Relaxed surfaces of TaRhO4 (I41md)

Miller indices refer to the conventional cell with roughly a = 6.6 Å, c = 6.0 Å. A slab's termination, or an adsorbate's site, needn't be the most stable one. Unless it was free, the lattice is the bulk crystal's, which may come from another functional.

A (100) slab (24 O, 6 Rh and 6 Ta atoms), relaxed in r2SCAN+rVV10:
36
Lattice="6.0195 0 0 0 6.664 0 0 0 24.2547" pbc="T T F"
O 1.47 0 7.447
O 4.497 0 7.537
Ta 0.013 0 8.569
O 2.892 2.005 8.695
O 0.056 2.077 8.661
Rh 4.462 3.332 8.747
O 0.056 4.587 8.661
O 2.892 4.659 8.695
Rh 2.966 0 8.807
Ta 1.537 3.332 9.019
O 1.386 0 10.111
O 4.527 0 10.146
O 4.506 3.332 10.709
O 1.566 3.332 10.879
Rh 1.478 0 12.127
Ta 4.596 0 12.127
O 3.031 1.362 12.127
O 5.961 1.353 12.127
Ta 3.237 3.332 12.127
Rh 5.998 3.332 12.127
O 3.031 5.302 12.127
O 5.961 5.311 12.127
O 1.566 3.332 13.376
O 4.506 3.332 13.546
O 1.386 0 14.144
O 4.527 0 14.109
Ta 1.537 3.332 15.236
Rh 2.966 0 15.448
Rh 4.462 3.332 15.508
O 2.892 2.005 15.56
O 0.056 2.077 15.594
O 0.056 4.587 15.594
O 2.892 4.659 15.56
Ta 0.013 0 15.685
O 4.497 0 16.718
O 1.47 0 16.808

A (100) slab with H added as an adsorbate (1 H, 24 O, 6 Rh and 6 Ta atoms), relaxed in r2SCAN+rVV10 with the first 22 atoms held:
37
Lattice="6.0195 0 0 0 6.664 0 0 0 24.2547" pbc="T T F"
O 1.47 0 6.197
O 4.497 0 6.287
Ta 0.013 0 7.319
O 2.892 2.005 7.445
O 0.056 2.077 7.411
O 0.056 4.587 7.411
O 2.892 4.659 7.445
Rh 4.462 3.332 7.497
Rh 2.966 0 7.557
Ta 1.537 3.332 7.769
O 1.386 0 8.861
O 4.527 0 8.896
O 4.506 3.332 9.459
O 1.566 3.332 9.629
Rh 1.478 0 10.877
Ta 4.596 0 10.877
O 3.031 1.362 10.877
O 5.961 1.353 10.877
Ta 3.237 3.332 10.877
Rh 5.998 3.332 10.877
O 3.031 5.302 10.877
O 5.961 5.311 10.877
O 1.563 3.324 12.165
O 4.502 3.329 12.287
O 1.398 0.013 12.916
O 4.548 0.002 12.94
Ta 1.518 3.333 14.016
Ta 0.123 -0.001 14.343
Rh 2.948 0.005 14.26
Rh 4.442 3.346 14.338
O 2.87 2.02 14.402
O 0.047 2.059 14.445
O 0.054 4.623 14.422
O 2.861 4.661 14.361
O 1.435 0.02 15.639
O 4.481 6.638 15.597
H 4.319 0.581 16.325

A (100) slab with H added as an adsorbate (1 H, 24 O, 6 Rh and 6 Ta atoms), relaxed in r2SCAN+rVV10 with the first 22 atoms held:
37
Lattice="6.0195 0 0 0 6.664 0 0 0 24.2547" pbc="T T F"
O 1.47 0 6.197
O 4.497 0 6.287
Ta 0.013 0 7.319
O 2.892 2.005 7.445
O 0.056 2.077 7.411
O 0.056 4.587 7.411
O 2.892 4.659 7.445
Rh 4.462 3.332 7.497
Rh 2.966 0 7.557
Ta 1.537 3.332 7.769
O 1.386 0 8.861
O 4.527 0 8.896
O 4.506 3.332 9.459
O 1.566 3.332 9.629
Rh 1.478 0 10.877
Ta 4.596 0 10.877
O 3.031 1.362 10.877
O 5.961 1.353 10.877
Ta 3.237 3.332 10.877
Rh 5.998 3.332 10.877
O 3.031 5.302 10.877
O 5.961 5.311 10.877
O 1.565 3.324 12.153
O 4.505 3.328 12.295
O 1.342 0.012 12.926
O 4.538 0.021 12.95
Ta 1.542 3.348 14.003
Rh 2.941 0.009 14.262
Ta 5.951 0.009 14.365
O 2.885 2.034 14.419
Rh 4.489 3.342 14.378
O 2.896 4.656 14.354
O 0.116 2.05 14.505
O 0.111 4.639 14.466
O 4.499 0.018 15.514
O 1.495 6.632 15.716
H 1.693 0.665 16.352

A (100) slab (24 O, 6 Rh and 6 Ta atoms), relaxed in HSE06+D4 with the first 22 atoms held:
36
Lattice="6.0195 0 0 0 6.664 0 0 0 24.2547" pbc="T T F"
O 1.47 0 6.197
O 4.497 0 6.287
Ta 0.013 0 7.319
O 2.892 2.005 7.445
O 0.056 2.077 7.411
O 0.056 4.587 7.411
O 2.892 4.659 7.445
Rh 4.462 3.332 7.497
Rh 2.966 0 7.557
Ta 1.537 3.332 7.769
O 1.386 0 8.861
O 4.527 0 8.896
O 4.506 3.332 9.459
O 1.566 3.332 9.629
Rh 1.478 0 10.877
Ta 4.596 0 10.877
O 3.031 1.362 10.877
O 5.961 1.353 10.877
Ta 3.237 3.332 10.877
Rh 5.998 3.332 10.877
O 3.031 5.302 10.877
O 5.961 5.311 10.877
O 1.547 3.332 12.091
O 4.512 3.332 12.287
O 4.526 0 12.833
O 1.375 0 12.886
Ta 1.547 3.332 13.953
Rh 2.982 0 14.171
Rh 4.5 3.332 14.204
O 2.921 2.032 14.253
O 0.07 2.092 14.317
O 0.07 4.572 14.317
O 2.921 4.632 14.253
Ta 0.053 0 14.411
O 4.532 0 15.417
O 1.489 0 15.541

A (100) slab with H added as an adsorbate (1 H, 24 O, 6 Rh and 6 Ta atoms, net moment 1 μB), relaxed in HSE06+D4 with the first 22 atoms held:
37
Lattice="6.0195 0 0 0 6.664 0 0 0 24.2547" pbc="T T F"
O 1.47 0 6.197
O 4.497 0 6.287
Ta 0.013 0 7.319
O 2.892 2.005 7.445
O 0.056 2.077 7.411
O 0.056 4.587 7.411
O 2.892 4.659 7.445
Rh 4.462 3.332 7.497
Rh 2.966 0 7.557
Ta 1.537 3.332 7.769
O 1.386 0 8.861
O 4.527 0 8.896
O 4.506 3.332 9.459
O 1.566 3.332 9.629
Rh 1.478 0 10.877
Ta 4.596 0 10.877
O 3.031 1.362 10.877
O 5.961 1.353 10.877
Ta 3.237 3.332 10.877
Rh 5.998 3.332 10.877
O 3.031 5.302 10.877
O 5.961 5.311 10.877
O 1.54 3.328 12.135
O 4.511 3.329 12.222
O 1.395 0.012 12.908
O 4.543 0.003 12.916
Ta 1.513 3.338 14.002
Rh 2.945 0.007 14.231
Ta 0.122 0.003 14.332
O 2.853 4.655 14.326
O 2.86 2.03 14.354
O 0.063 2.056 14.442
Rh 4.456 3.347 14.38
O 0.067 4.63 14.42
O 1.443 0.02 15.599
O 4.471 6.643 15.553
H 4.311 0.546 16.308
